Relaxed structures: P63mc MoN(10-10) on I41/amd Mg2NF(001)

1 cell of MoN(10-10) on 2 of Mg2NF(001), with [1-210] along [110]; the film is strained by +4.3% and +2.5% in the plane and −2.4% along its normal. The learned potential PET-MAD placed the film on the substrate, for up to three pairs of terminations. DFT then relaxed up to 6 Å on each side of the interface, with the rest of the substrate held and the rest of the film rigid, and the same atoms of each slab alone.

The interface (16 F, 32 Mg, 24 Mo and 40 N atoms), relaxed in r2SCAN+rVV10:
112
Lattice="4.1561 4.1561 0 -4.1561 4.1561 0 0 0 46.08" pbc="T T F"
Mg 2.074 2.078 6.622
Mg 2.074 6.234 6.622
F -0.002 2.078 6.684
F -0.002 6.234 6.684
N -2.082 4.156 6.953
N 2.074 4.156 6.953
Mg -0.003 4.154 7.211
Mg 4.153 4.154 7.211
Mg -2.08 4.155 9.05
Mg 2.076 4.155 9.05
N -0.002 4.156 9.426
N 4.155 4.156 9.426
F 2.077 2.076 9.482
F 2.077 6.233 9.482
Mg -0.002 2.077 9.814
Mg -0.002 6.234 9.814
Mg 0 0 11.557
Mg 0 4.156 11.557
N 0 2.078 11.925
F -2.078 4.156 11.925
F 2.078 4.156 11.925
N 0 6.234 11.925
Mg -2.078 2.078 12.294
Mg 2.078 2.078 12.294
Mg 0 2.078 14.053
Mg 0 6.234 14.053
F 0 0 14.422
N -2.078 2.078 14.422
N 2.078 2.078 14.422
F 0 4.156 14.422
Mg -2.078 4.156 14.791
Mg 2.078 4.156 14.791
Mg -2.078 2.078 16.55
Mg 2.078 2.078 16.55
F 0 2.078 16.919
N -2.078 4.156 16.919
N 2.078 4.156 16.919
F 0 6.234 16.919
Mg 0 0 17.288
Mg 0 4.156 17.288
Mg -2.078 4.156 19.047
Mg 2.078 4.156 19.047
N 0 0 19.415
F -2.078 2.078 19.415
F 2.078 2.078 19.415
N 0 4.156 19.415
Mg 0 2.078 19.784
Mg 0 6.234 19.784
Mg -4.154 4.154 21.578
Mg -0.007 4.158 21.58
N 0 2.077 21.878
F 2.075 4.157 21.919
N -0.002 6.234 21.911
F -2.082 4.158 22.185
Mg 2.085 2.133 22.268
Mg 2.069 6.183 22.267
Mg -0.004 2.07 24.027
F -0.025 4.162 24.081
F 0.003 8.296 24.101
Mg -0.006 6.232 24.189
N -2.006 2.015 24.401
N 2.002 2.149 24.411
Mg -2.088 4.156 24.365
Mg 2.05 4.161 24.624
N -2.161 4.149 26.337
N 0.012 6.13 26.269
Mo -2.127 2.146 26.873
Mo -1.988 6.154 26.881
Mo -0.141 4.114 27.033
Mo 0.003 8.156 27.044
N 2.015 4.141 27.242
N 0.007 1.987 27.365
N -1.104 5.14 28.52
N 1.012 7.155 28.519
Mo 0.996 1 29.211
Mo -1.108 3.003 29.195
Mo 1.03 5.112 29.211
Mo -1.104 7.159 29.216
N 1.036 2.996 30.021
N 3.039 5.161 30.023
N -2.092 4.076 30.85
N -0.029 6.169 30.855
Mo -0.043 4.094 31.561
Mo 0.01 8.266 31.559
Mo -2.127 6.167 31.782
Mo 2.082 6.181 31.782
N -0.017 2.023 32.465
N 2.069 4.089 32.451
N -0.98 5.057 33.304
N 0.954 7.301 33.31
Mo -1.145 2.957 34.098
Mo -3.016 5.236 34.103
Mo 1.14 5.232 34.085
Mo -1.143 7.114 34.089
N 0.957 3.137 34.889
N 3.183 5.061 34.891
N 0.016 6.141 35.748
N -2.116 4.118 35.752
Mo -2.053 2.058 36.492
Mo -2.037 6.207 36.491
Mo -0.082 4.091 36.581
Mo -0.011 8.169 36.581
N 0.016 1.985 37.26
N 2.042 4.116 37.26
N -1.082 5.156 38.381
N 1.049 7.177 38.38
Mo 0.866 1 38.803
Mo -0.91 3.019 38.791
Mo 3.074 3.192 38.796
Mo 1.051 4.965 38.803
N 1.071 2.995 39.521
N 3.05 5.175 39.521

The strained slab of P63mc MoN(10-10) alone (24 Mo and 24 N atoms), relaxed in r2SCAN+rVV10:
48
Lattice="4.1561 4.1561 0 -4.1561 4.1561 0 0 0 26.88" pbc="T T F"
N -2.192 4.081 6.81
N -0.053 6.099 6.81
Mo -2.158 2.16 7.512
Mo -1.972 6.138 7.513
Mo -0.178 4.074 7.556
Mo -0.063 8.112 7.552
N -0.036 1.943 7.913
N 1.963 4.1 7.923
N -1.185 5.1 9.076
N 0.964 7.104 9.076
Mo 0.88 0.897 9.783
Mo -1.116 3.008 9.772
Mo 0.92 5.016 9.789
Mo -1.122 7.177 9.78
N 0.999 2.925 10.58
N 2.953 5.141 10.583
N -2.145 4.046 11.413
N -0.086 6.147 11.43
Mo -0.092 4.067 12.125
Mo -0.039 8.239 12.122
Mo 1.981 1.984 12.345
Mo 2.033 6.154 12.345
N -0.066 1.996 13.028
N 2.02 4.062 13.014
N -1.029 5.03 13.868
N 0.905 7.274 13.873
Mo 1.091 5.205 14.648
Mo -1.194 2.93 14.662
Mo -3.065 5.209 14.666
Mo -1.192 7.087 14.652
N 0.908 3.11 15.452
N 3.134 5.034 15.454
N -2.165 4.091 16.316
N -0.033 6.115 16.311
Mo -0.131 4.065 17.144
Mo -2.086 6.18 17.055
Mo 2.054 6.187 17.056
Mo -0.06 8.142 17.144
N -0.033 1.958 17.823
N 1.993 4.089 17.823
N -1.131 5.129 18.944
N 1 7.15 18.943
Mo 0.817 0.973 19.367
Mo -0.959 2.992 19.355
Mo 3.025 3.166 19.359
Mo 1.002 4.938 19.366
N 1.022 2.968 20.084
N 3.001 5.148 20.084

The interface (16 F, 32 Mg, 24 Mo and 40 N atoms), relaxed in r2SCAN+rVV10:
112
Lattice="4.1561 4.1561 0 -4.1561 4.1561 0 0 0 46.08" pbc="T T F"
Mg 2.074 2.078 6.63
Mg 2.074 6.234 6.63
F -0.002 2.078 6.691
F -0.002 6.234 6.691
N -2.082 4.156 6.96
N 2.074 4.156 6.96
Mg -0.003 4.154 7.218
Mg 4.153 4.154 7.218
Mg -2.08 4.155 9.057
Mg 2.076 4.155 9.057
N -0.002 4.156 9.433
N 4.155 4.156 9.433
F 2.077 2.076 9.49
F 2.077 6.233 9.49
Mg -0.002 2.077 9.822
Mg -0.002 6.234 9.822
Mg 0 0 11.564
Mg 0 4.156 11.564
N 0 2.078 11.933
F -2.078 4.156 11.933
F 2.078 4.156 11.933
N 0 6.234 11.933
Mg -2.078 2.078 12.302
Mg 2.078 2.078 12.302
Mg 0 2.078 14.061
Mg 0 6.234 14.061
F 0 0 14.429
N -2.078 2.078 14.429
N 2.078 2.078 14.429
F 0 4.156 14.429
Mg -2.078 4.156 14.798
Mg 2.078 4.156 14.798
Mg -2.078 2.078 16.557
Mg 2.078 2.078 16.557
F 0 2.078 16.926
N -2.078 4.156 16.926
N 2.078 4.156 16.926
F 0 6.234 16.926
Mg 0 0 17.295
Mg 0 4.156 17.295
Mg -2.078 4.156 19.054
Mg 2.078 4.156 19.054
N 0 0 19.423
F -2.078 2.078 19.423
F 2.078 2.078 19.423
N 0 4.156 19.423
Mg 0 2.078 19.791
Mg 0 6.234 19.791
Mg -4.151 4.154 21.585
Mg -0.006 4.159 21.589
N 0.002 2.076 21.889
F 2.077 4.158 21.91
N 0 6.236 21.924
F -2.08 4.159 22.201
Mg 2.087 2.139 22.284
Mg 2.071 6.181 22.282
Mg -0.001 2.066 24.038
F -0.021 4.162 24.109
F 0.006 8.299 24.146
Mg -0.004 6.236 24.204
N -2.001 2.016 24.412
N 2.005 2.153 24.423
Mg -2.085 4.158 24.382
Mg 2.039 4.164 24.66
N 0.027 6.123 26.285
N -2.152 4.153 26.357
Mo -2.108 2.141 26.901
Mo -1.977 6.157 26.914
Mo -0.165 4.081 27.038
Mo -0.009 8.112 27.043
N 2.012 4.146 27.236
N 0.024 1.97 27.386
N -1.064 5.121 28.527
N 1.011 7.179 28.525
Mo -1.1 2.991 29.199
Mo 1.071 5.136 29.236
Mo -3.129 5.181 29.235
Mo -1.098 7.161 29.215
N 1.009 3.048 30.018
N 3.102 5.106 30.025
N -2.024 3.994 30.878
N -0.093 6.225 30.867
Mo -4.069 4.173 31.686
Mo 0.087 4.169 31.668
Mo -2.196 6.051 31.672
Mo 1.958 6.05 31.682
N -0.1 2.083 32.461
N 2.122 3.994 32.47
N -1.065 5.114 33.309
N 1.011 7.186 33.323
Mo -3.121 5.124 33.988
Mo 0.982 5.109 33.99
Mo -1.049 3.04 34.211
Mo -1.101 7.182 34.21
N 1.005 3.036 34.908
N 3.089 5.11 34.898
N -2.175 4.14 35.759
N 0.031 6.082 35.758
Mo -2.052 2.09 36.526
Mo -0.126 4.02 36.535
Mo -2.014 6.205 36.536
Mo -0.086 8.132 36.528
N 0.023 1.935 37.272
N 1.989 4.129 37.269
N -1.072 5.112 38.419
N 1.004 7.187 38.421
Mo -1.021 2.979 38.758
Mo 3.034 3.087 38.761
Mo 0.879 1.078 38.865
Mo 1.133 4.985 38.864
N 1.006 3.029 39.539
N 3.084 5.111 39.538

The strained slab of P63mc MoN(10-10) alone (24 Mo and 24 N atoms), relaxed in r2SCAN+rVV10:
48
Lattice="4.1561 4.1561 0 -4.1561 4.1561 0 0 0 26.88" pbc="T T F"
N -2.184 4.071 6.799
N -0.057 6.101 6.799
Mo -0.235 4.042 7.53
Mo -2.006 6.126 7.529
Mo 2 6.282 7.524
Mo -0.089 8.048 7.527
N -0.041 1.927 7.913
N 1.955 4.088 7.914
N -1.123 5.085 9.064
N 0.956 7.162 9.061
Mo -1.129 3.004 9.748
Mo -1.119 7.162 9.747
Mo 0.924 0.958 9.792
Mo 0.992 5.056 9.793
N 0.957 3.007 10.569
N 3.035 5.083 10.576
N -2.083 3.967 11.424
N -0.163 6.209 11.425
Mo -4.13 4.147 12.233
Mo 0.026 4.143 12.215
Mo -2.257 6.025 12.219
Mo 1.896 6.024 12.228
N -0.161 2.057 13.007
N 2.061 3.968 13.016
N -1.126 5.088 13.856
N 0.95 7.16 13.869
Mo -3.182 5.099 14.535
Mo 0.921 5.083 14.537
Mo -1.111 3.014 14.758
Mo 2.994 3 14.757
N 3.028 5.084 15.444
N 0.944 3.01 15.455
N -2.236 4.114 16.306
N -0.03 6.057 16.305
Mo -0.188 3.995 17.081
Mo -2.075 6.179 17.082
Mo 2.042 6.22 17.073
Mo -0.147 8.107 17.075
N -0.038 1.909 17.818
N 1.928 4.103 17.816
N -1.133 5.086 18.966
N 0.943 7.162 18.968
Mo -1.082 2.953 19.305
Mo 2.972 3.061 19.308
Mo 0.818 1.052 19.412
Mo 1.071 4.96 19.41
N 0.945 3.003 20.086
N 3.023 5.085 20.085
